Relaxed structures from a DFT study of the etch step (*N)SiF3 + HF(g) + NH3(g) → *NH + NH3(g) + SiF4(g) (HF breaking the last Si-N back bond, with NH3 as the proton's relay; once the site has reacted with 2 HF) on β-Si3N4(0001) with 6.0 OH and 6.0 NH per nm²

They can include metastable forms, forms that only their symmetry keeps from distorting, and reference structures, such as a clean host or a free molecule. Many lattices were held, and may come from another functional. Learned potentials proposed many of the starting structures, and made any amorphous part.

A slab (38 H, 60 N, 8 O and 44 Si atoms), relaxed in r2SCAN+rVV10 with the first 60 atoms held:
150
Lattice="13.1581 0 0 -6.5791 11.3953 0 0 0 27.5" pbc="T T F"
H 10.907 0.976 6
H 6.859 1.361 6
H 1.971 1.461 6
H 4.328 4.775 6
H 0.28 5.159 6
H 8.55 5.26 6
H -2.251 8.573 6
H 6.859 8.958 6
H 1.971 9.058 6
H 4.546 1.866 6.36
H -0.657 2.727 6.36
H 9.268 3.005 6.359
H -2.033 5.664 6.36
H 5.922 6.525 6.36
H 2.69 6.803 6.359
H 4.546 9.463 6.36
H -0.657 10.323 6.36
H -3.89 10.602 6.359
N 8.772 0 7.197
Si 10.487 0.212 7.197
Si 7.731 1.378 7.197
Si 1.52 2.207 7.197
N -0.203 2.392 7.197
N 4.609 2.426 7.197
N 8.752 2.779 7.197
N 2.193 3.798 7.197
Si 3.908 4.011 7.197
Si 1.152 5.177 7.197
Si 8.099 6.006 7.197
N -1.97 6.225 7.197
N 6.376 6.19 7.197
N 2.173 6.577 7.197
N -4.386 7.597 7.197
Si -2.672 7.809 7.197
Si 7.731 8.975 7.197
Si 1.52 9.804 7.197
N -0.203 9.989 7.197
N 4.609 10.023 7.197
N -4.406 10.375 7.197
N 4.386 0 8.649
N 10.985 1.02 8.649
N 1.97 1.372 8.649
N 6.782 1.406 8.649
Si 5.059 1.591 8.649
Si -1.152 2.42 8.649
Si 9.251 3.586 8.649
N -2.193 3.798 8.649
N 4.406 4.818 8.649
N 0.203 5.205 8.649
N 8.549 5.171 8.649
Si -1.52 5.39 8.649
Si 5.427 6.218 8.649
Si 2.672 7.384 8.649
N 4.386 7.597 8.649
N -2.173 8.617 8.649
N 1.97 8.969 8.649
N 6.782 9.003 8.649
Si 5.059 9.188 8.649
Si -1.152 10.017 8.649
Si -3.908 11.183 8.649
N 8.77 0.004 10.121
Si 10.49 0.201 10.097
Si 7.738 1.395 10.096
Si 1.502 2.217 10.089
N -0.225 2.401 10.1
N 4.627 2.415 10.098
N 8.767 2.793 10.101
N 2.194 3.804 10.144
Si 3.914 3.998 10.109
Si 1.159 5.191 10.111
Si 8.084 6.005 10.096
N -1.961 6.205 10.102
N 6.358 6.192 10.098
N 2.188 6.591 10.099
N 8.774 7.59 10.121
Si -2.664 7.792 10.098
Si 7.743 8.981 10.096
Si 1.506 9.809 10.094
N -0.217 9.99 10.098
N 4.616 10.01 10.099
N -4.377 10.365 10.092
N 2.008 1.329 11.44
N 6.795 1.433 11.548
N 8.528 5.177 11.548
N -2.16 8.587 11.549
N 1.952 8.98 11.543
N 6.806 9.029 11.549
N 10.984 0.999 11.555
Si 5.069 1.574 11.553
Si -1.153 2.406 11.574
Si 9.254 3.61 11.559
N 4.423 4.791 11.57
N 0.226 5.231 11.57
Si -1.494 5.387 11.57
Si 5.418 6.208 11.562
Si 2.67 7.409 11.556
Si 5.088 9.187 11.559
Si -1.154 9.987 11.564
Si -3.894 11.172 11.554
N -2.184 3.799 11.67
N 4.392 7.602 11.656
N -2.174 11.375 11.67
H 2.102 1.95 12.235
Si 10.461 0.218 13.001
Si 7.726 1.362 13.005
N -0.17 2.381 12.974
N 4.529 2.418 12.961
N 8.759 2.735 12.964
Si 8.128 6.035 13.007
N -2.028 6.246 12.966
N 6.428 6.245 12.955
N 2.183 6.557 12.963
Si -2.688 7.831 13.022
Si 7.737 8.983 13.022
Si 1.539 9.807 13.011
N -0.161 9.996 12.973
N 4.567 10.044 12.966
N -4.426 10.371 12.973
Si 3.94 4.033 13.064
Si 1.138 5.187 13.06
N -4.384 7.617 13.146
N 2.182 11.393 13.143
H 0.224 1.47 13.186
N 2.26 3.933 13.325
H 4.08 1.777 13.609
H 9.537 2.652 13.617
H -2.489 5.623 13.631
H 2.959 6.456 13.618
H 6.122 6.962 13.616
H 4.1 9.412 13.619
H -0.474 10.707 13.634
H 1.859 3.109 13.749
H -3.745 10.394 13.729
H -0.653 2.718 13.799
H 6.025 1.973 14.237
H 8.442 4.242 14.213
H 5.45 5.176 14.175
H -0.608 5.806 14.216
H 1.898 8.04 14.246
O 10.932 1.084 14.328
O 6.755 1.336 14.321
O 4.549 4.842 14.343
O 8.632 5.191 14.312
O -2.219 8.68 14.333
O 6.749 8.921 14.323
H -1.295 8.971 14.26
O 2.079 8.994 14.322
H 6.035 9.576 14.253
O 0.148 5.21 14.351
H 10.449 0.829 15.123

A slab (38 H, 60 N, 8 O and 44 Si atoms), relaxed in r2SCAN+rVV10 with the first 60 atoms held:
150
Lattice="13.1581 0 0 -6.5791 11.3953 0 0 0 27.5" pbc="T T F"
H 10.907 0.976 6
H 6.859 1.361 6
H 1.971 1.461 6
H 4.328 4.775 6
H 0.28 5.159 6
H 8.55 5.26 6
H -2.251 8.573 6
H 6.859 8.958 6
H 1.971 9.058 6
H 4.546 1.866 6.36
H -0.657 2.727 6.36
H 9.269 3.005 6.359
H -2.033 5.664 6.36
H 5.922 6.525 6.36
H 2.689 6.803 6.359
H 4.546 9.463 6.36
H -0.657 10.323 6.36
H -3.89 10.602 6.359
N 8.772 0 7.197
Si 10.487 0.212 7.197
Si 7.731 1.379 7.197
Si 1.52 2.207 7.197
N -0.203 2.392 7.197
N 4.609 2.426 7.197
N 8.752 2.779 7.197
N 2.193 3.798 7.197
Si 3.908 4.011 7.197
Si 1.152 5.177 7.197
Si 8.099 6.006 7.197
N -1.97 6.225 7.197
N 6.376 6.191 7.197
N 2.173 6.577 7.197
N -4.386 7.597 7.197
Si -2.672 7.809 7.197
Si 7.731 8.975 7.197
Si 1.52 9.804 7.197
N -0.203 9.989 7.197
N 4.609 10.023 7.197
N -4.406 10.375 7.197
N 4.386 0 8.649
N 10.985 1.02 8.649
N 1.97 1.372 8.649
N 6.783 1.406 8.649
Si 5.059 1.591 8.649
Si -1.152 2.42 8.649
Si 9.251 3.586 8.649
N -2.193 3.799 8.649
N 4.406 4.818 8.649
N 0.203 5.205 8.649
N 8.549 5.171 8.649
Si -1.52 5.389 8.649
Si 5.427 6.218 8.649
Si 2.672 7.384 8.649
N 4.386 7.597 8.649
N -2.173 8.617 8.649
N 1.97 8.969 8.649
N 6.782 9.003 8.649
Si 5.059 9.188 8.649
Si -1.152 10.017 8.649
Si -3.908 11.183 8.649
N 8.769 0.005 10.122
Si 10.489 0.201 10.096
Si 7.74 1.399 10.096
Si 1.506 2.216 10.086
N -0.219 2.396 10.098
N 4.63 2.417 10.098
N 8.77 2.795 10.103
N 2.199 3.802 10.147
Si 3.92 3.999 10.109
Si 1.16 5.186 10.111
Si 8.086 6.003 10.1
N -1.958 6.208 10.102
N 6.359 6.192 10.097
N 2.185 6.591 10.102
N 8.77 7.589 10.117
Si -2.668 7.795 10.097
Si 7.741 8.978 10.095
Si 1.505 9.81 10.094
N -0.218 9.989 10.098
N 4.612 10.009 10.098
N -4.383 10.365 10.089
N 2.023 1.326 11.433
N 6.797 1.437 11.549
N -2.191 8.612 11.538
N 1.952 8.981 11.544
N 6.802 9.031 11.547
Si -3.888 11.163 11.549
N 10.984 1 11.554
Si 5.073 1.575 11.551
Si -1.148 2.406 11.567
Si 9.261 3.613 11.563
N 4.428 4.793 11.568
N 0.227 5.211 11.572
N 8.532 5.177 11.551
Si -1.498 5.394 11.575
Si 5.425 6.211 11.562
Si 2.668 7.41 11.557
Si 5.085 9.187 11.558
Si -1.159 9.986 11.561
N -2.175 3.796 11.668
N 4.389 7.601 11.66
N -2.171 11.379 11.67
H 2.232 1.952 12.198
N -2.01 6.286 12.925
Si 10.457 0.219 12.997
Si 7.727 1.367 13.007
N -0.148 2.351 12.966
N 4.522 2.421 12.955
N 8.759 2.736 12.963
Si 1.134 5.188 13.045
Si 8.147 6.033 13.02
N 6.437 6.246 12.952
N 2.174 6.561 12.974
Si -2.689 7.834 13.017
Si 7.734 8.984 13.021
Si 1.534 9.809 13.01
N -0.163 9.994 12.966
N 4.562 10.045 12.966
N -4.432 10.376 12.972
N 8.759 -0.001 13.149
H 0.286 1.439 13.088
Si 3.942 4.037 13.059
N -4.387 7.625 13.146
N 2.261 3.942 13.341
H 1.803 3.063 13.546
H 4.093 1.78 13.618
H 9.529 2.674 13.628
H 2.962 6.449 13.613
H 6.138 6.972 13.606
H 4.09 9.414 13.616
H -0.491 10.685 13.64
H -3.745 10.389 13.723
H -0.691 2.547 13.8
H -1.939 5.776 13.798
H 5.439 5.211 14.145
H 6.034 1.991 14.243
H 8.409 4.244 14.235
H 1.894 8.037 14.218
H 6.021 9.579 14.233
O 10.932 1.087 14.327
O 6.755 1.344 14.323
O 4.546 4.858 14.334
O 0.088 5.207 14.317
O 8.594 5.191 14.342
O -2.228 8.681 14.335
H -1.29 8.924 14.291
O 6.74 8.93 14.319
O 2.068 8.99 14.321
H 10.432 0.844 15.114
H 0.484 4.859 15.121
